Relaxed surfaces of Mg3Rh3Ga (Cmmm)

Miller indices refer to the conventional cell with roughly a = 8.3 Å, b = 8.8 Å, c = 6.0 Å. A slab's termination, or an adsorbate's site, needn't be the most stable one. Unless it was free, the lattice is the bulk crystal's, which may come from another functional.

A (110) slab (8 Ga, 24 Mg and 24 Rh atoms), relaxed in LDA:
56
Lattice="6 0 0 0 12.0552 0 0 0 26.3695" pbc="T T F"
Rh 1.613 11.919 7.361
Rh 4.387 11.919 7.361
Mg 3 1.665 8.489
Mg 0 1.489 8.573
Mg 0 10.468 8.62
Mg 0 4.538 8.721
Mg 3 7.506 8.658
Mg 0 7.53 8.76
Ga 3 10.528 8.78
Ga 3 4.56 9.003
Rh 1.547 0.021 10.134
Rh 4.453 0.021 10.134
Rh 1.522 3.024 10.173
Rh 4.478 3.024 10.173
Rh 1.514 6.044 10.198
Rh 4.486 6.044 10.198
Rh 1.554 9.047 10.162
Rh 4.446 9.047 10.162
Ga 3 1.473 11.529
Mg 0 1.544 11.627
Ga 3 7.524 11.587
Mg 0 7.652 11.715
Mg 0 10.653 11.653
Mg 0 4.584 11.751
Mg 3 10.518 11.808
Mg 3 4.451 11.881
Rh 1.564 0.195 13.167
Rh 4.436 0.195 13.167
Rh 1.564 6.226 13.202
Rh 4.436 6.226 13.202
Mg 3 1.97 14.489
Mg 0 1.837 14.618
Mg 3 7.958 14.562
Mg 0 4.877 14.743
Mg 0 7.824 14.716
Mg 0 10.825 14.654
Ga 3 4.948 14.841
Ga 3 10.952 14.782
Rh 1.514 0.377 16.171
Rh 4.486 0.377 16.171
Rh 1.522 3.397 16.197
Rh 4.478 3.397 16.197
Rh 1.547 6.401 16.236
Rh 4.453 6.401 16.236
Rh 1.554 9.43 16.207
Rh 4.446 9.43 16.207
Ga 3 1.861 17.366
Mg 0 1.883 17.649
Ga 3 7.948 17.59
Mg 0 10.947 17.61
Mg 0 8.008 17.749
Mg 3 10.97 17.712
Mg 0 4.932 17.797
Mg 3 4.756 17.88
Rh 1.613 6.557 19.009
Rh 4.387 6.557 19.009

A (110) slab (4 Ga, 12 Mg and 12 Rh atoms), relaxed in LDA with the first 14 atoms held:
28
Lattice="6 0 0 0 6.0276 0 0 0 25.0254" pbc="T T F"
Rh 1.548 0 10.177
Rh 4.452 0 10.177
Rh 1.565 3.014 10.177
Rh 4.435 3.014 10.177
Ga 3 1.473 11.557
Mg 0 1.569 11.647
Mg 0 4.596 11.706
Mg 3 4.47 11.841
Rh 1.565 0.197 13.185
Rh 4.435 0.197 13.185
Mg 3 1.952 14.529
Mg 0 1.825 14.664
Mg 0 4.852 14.723
Ga 3 4.948 14.812
Rh 1.593 5.865 7.387
Rh 4.407 5.865 7.387
Mg 3 1.622 8.495
Mg 0 1.458 8.623
Mg 0 4.419 8.661
Ga 3 4.515 8.811
Rh 1.523 0.387 16.233
Rh 4.477 0.387 16.233
Rh 1.534 3.411 16.236
Rh 4.466 3.411 16.236
Ga 3 1.885 17.438
Mg 0 1.897 17.691
Mg 0 4.917 17.677
Mg 3 4.925 17.751

A (100) slab (6 Ga, 18 Mg and 18 Rh atoms), relaxed in LDA with the first 14 atoms held:
42
Lattice="6 0 0 0 8.7983 0 0 0 24.8603" pbc="T T F"
Mg 0 2.25 11.291
Ga 3 2.38 11.291
Rh 1.548 4.399 11.291
Rh 4.452 4.399 11.291
Ga 3 6.418 11.291
Mg 0 6.549 11.291
Mg 3 0 13.132
Mg 0 0 13.317
Rh 1.565 2.2 13.351
Rh 4.435 2.2 13.351
Mg 0 4.399 13.384
Rh 1.565 6.599 13.351
Rh 4.435 6.599 13.351
Mg 3 4.399 13.57
Mg 0 2.059 7.062
Mg 0 6.74 7.062
Ga 3 1.883 7.267
Ga 3 6.915 7.267
Rh 1.512 0 7.366
Rh 4.488 0 7.366
Mg 3 4.399 8.999
Rh 1.531 2.223 9.218
Rh 4.469 2.223 9.218
Mg 0 4.399 9.168
Rh 1.531 6.575 9.218
Rh 4.469 6.575 9.218
Mg 0 0 9.406
Mg 3 0 9.576
Rh 1.524 0 15.438
Rh 4.476 0 15.438
Ga 3 2.026 15.396
Mg 0 2.199 15.421
Mg 0 6.599 15.421
Ga 3 6.773 15.396
Mg 3 4.399 17.339
Rh 1.574 2.202 17.382
Rh 4.426 2.202 17.382
Rh 1.574 6.596 17.382
Rh 4.426 6.596 17.382
Mg 0 0 17.641
Mg 3 0 17.736
Mg 0 4.399 17.734

A (010) slab (6 Ga, 18 Mg and 18 Rh atoms), relaxed in LDA with the first 14 atoms held:
42
Lattice="6 0 0 0 8.2412 0 0 0 25.5187" pbc="T T F"
Ga 3 4.121 11.569
Rh 1.565 2.06 11.75
Rh 4.435 2.06 11.75
Mg 0 4.121 11.7
Rh 1.565 6.181 11.75
Rh 4.435 6.181 11.75
Mg 0 0 11.8
Ga 3 0 11.931
Rh 1.548 0 13.95
Rh 4.452 0 13.95
Mg 0 2.094 13.95
Mg 3 2.279 13.95
Mg 3 5.962 13.95
Mg 0 6.147 13.95
Mg 0 0 6.94
Ga 3 0 7.195
Mg 0 4.121 7.201
Rh 1.589 2.017 7.478
Rh 4.411 2.017 7.478
Ga 3 4.121 7.472
Rh 1.589 6.224 7.478
Rh 4.411 6.224 7.478
Mg 0 1.97 9.536
Rh 1.523 4.121 9.526
Rh 4.477 4.121 9.526
Mg 0 6.271 9.536
Mg 3 1.848 9.594
Mg 3 6.393 9.594
Ga 3 0 15.973
Mg 0 0 16.114
Mg 0 4.121 16.108
Rh 1.559 2.04 16.159
Rh 4.44 2.04 16.159
Ga 3 4.121 16.198
Rh 1.559 6.201 16.159
Rh 4.44 6.201 16.159
Rh 1.578 4.121 18.183
Rh 4.422 4.121 18.183
Mg 0 2.117 18.323
Mg 0 6.124 18.323
Mg 3 1.959 18.357
Mg 3 6.282 18.357

A (310) slab (8 Ga, 24 Mg and 24 Rh atoms), relaxed in LDA with the first 20 atoms held:
56
Lattice="6 0 0 0 13.8258 0 0 0 25.4696" pbc="T T F"
Mg 3 3.65 10.88
Ga 3 10.325 11.035
Mg 0 3.595 11.056
Mg 0 10.45 11.074
Rh 1.565 5.685 11.744
Rh 4.435 5.685 11.744
Mg 0 0.919 12.414
Mg 0 7.774 12.432
Ga 3 1.044 12.453
Mg 3 7.719 12.608
Rh 1.548 2.971 13.055
Rh 4.452 2.971 13.055
Rh 1.565 9.884 13.055
Rh 4.435 9.884 13.055
Mg 3 12.049 13.502
Ga 3 4.898 13.657
Mg 0 5.023 13.696
Mg 0 11.994 13.679
Rh 1.565 0.257 14.366
Rh 4.435 0.257 14.366
Mg 0 11.939 7.075
Ga 3 12.002 7.304
Rh 1.529 13.772 8.007
Rh 4.471 13.772 8.007
Mg 0 1.992 8.329
Mg 0 9.127 8.441
Mg 3 9.081 8.383
Ga 3 1.786 8.471
Rh 1.535 11.096 9.074
Rh 4.465 11.096 9.074
Mg 0 6.371 9.774
Mg 0 13.159 9.941
Ga 3 6.523 9.971
Mg 3 13.108 10.118
Rh 1.53 1.514 10.431
Rh 4.47 1.514 10.431
Rh 1.519 8.389 10.39
Rh 4.481 8.389 10.39
Mg 0 9.203 14.967
Ga 3 9.326 15.03
Mg 0 2.346 15.121
Mg 3 2.274 15.292
Rh 1.562 4.442 15.574
Rh 4.438 4.442 15.574
Rh 1.534 11.257 15.677
Rh 4.466 11.257 15.677
Ga 3 13.223 16.218
Mg 3 6.441 16.332
Mg 0 13.384 16.362
Mg 0 6.337 16.592
Rh 1.529 8.482 16.792
Rh 4.471 8.482 16.792
Mg 0 10.408 17.755
Mg 3 10.298 17.881
Rh 1.621 12.441 18.08
Rh 4.379 12.441 18.08
